Relaxed crystal structures

Y4GaS3 (Pm-3m), relaxed in r2SCAN:
{"group": "Pm-3m", "cell": {"a": 5.628}, "sites": [["Y", "3d", 0.5, 0, 0], ["Y", "1b", 0.5, 0.5, 0.5], ["Ga", "1a", 0, 0, 0], ["S", "3c", 0, 0.5, 0.5]]}

Y4AlS3 (Pm-3m), relaxed in r2SCAN:
{"group": "Pm-3m", "cell": {"a": 5.656}, "sites": [["Y", "3d", 0.5, 0, 0], ["Y", "1b", 0.5, 0.5, 0.5], ["Al", "1a", 0, 0, 0], ["S", "3c", 0, 0.5, 0.5]]}

La4AlS3 (Pm-3m), relaxed in PBEsol:
{"group": "Pm-3m", "cell": {"a": 5.924}, "sites": [["La", "3d", 0.5, 0, 0], ["La", "1b", 0.5, 0.5, 0.5], ["Al", "1a", 0, 0, 0], ["S", "3c", 0, 0.5, 0.5]]}

La4AlS3 (Pm-3m), relaxed in r2SCAN:
{"group": "Pm-3m", "cell": {"a": 6.026}, "sites": [["La", "3d", 0.5, 0, 0], ["La", "1b", 0.5, 0.5, 0.5], ["Al", "1a", 0, 0, 0], ["S", "3c", 0, 0.5, 0.5]]}

Y4RuS3 (Pm-3m), relaxed in r2SCAN:
{"group": "Pm-3m", "cell": {"a": 5.58}, "sites": [["Y", "3d", 0.5, 0, 0], ["Y", "1b", 0.5, 0.5, 0.5], ["Ru", "1a", 0, 0, 0], ["S", "3c", 0, 0.5, 0.5]]}

Sc4GaS3 (Pm-3m), relaxed in r2SCAN:
{"group": "Pm-3m", "cell": {"a": 5.293}, "sites": [["Sc", "3d", 0.5, 0, 0], ["Sc", "1b", 0.5, 0.5, 0.5], ["Ga", "1a", 0, 0, 0], ["S", "3c", 0, 0.5, 0.5]]}

Y4GaS3 (R-3m), relaxed in PBEsol:
{"group": "R-3m", "cell": {"a": 3.83, "c": 40.403}, "sites": [["Y", "6c", 0, 0, 0.1275], ["Y", "6c", 0, 0, 0.3807], ["Ga", "3a", 0, 0, 0], ["S", "6c", 0, 0, 0.2459], ["S", "3b", 0, 0, 0.5]]}

Y4ZnS3 (Pm-3m), relaxed in r2SCAN:
{"group": "Pm-3m", "cell": {"a": 5.613}, "sites": [["Y", "3d", 0.5, 0, 0], ["Y", "1b", 0.5, 0.5, 0.5], ["Zn", "1a", 0, 0, 0], ["S", "3c", 0, 0.5, 0.5]]}

Y4BS3 (Pm-3m), relaxed in PBEsol:
{"group": "Pm-3m", "cell": {"a": 5.419}, "sites": [["Y", "3d", 0.5, 0, 0], ["Y", "1b", 0.5, 0.5, 0.5], ["B", "1a", 0, 0, 0], ["S", "3c", 0, 0.5, 0.5]]}

Y4BS3 (I4/mmm), relaxed in PBEsol:
{"group": "I4/mmm", "cell": {"a": 5.423, "c": 10.883}, "sites": [["Y", "4c", 0, 0.5, 0], ["Y", "4e", 0, 0, 0.2369], ["B", "2a", 0, 0, 0], ["S", "2b", 0, 0, 0.5], ["S", "4d", 0, 0.5, 0.25]]}

Sc4BS3 (I4/mmm), relaxed in r2SCAN:
{"group": "I4/mmm", "cell": {"a": 5.148, "c": 10.36}, "sites": [["Sc", "4c", 0, 0.5, 0], ["Sc", "4e", 0, 0, 0.2285], ["B", "2a", 0, 0, 0], ["S", "2b", 0, 0, 0.5], ["S", "4d", 0, 0.5, 0.25]]}
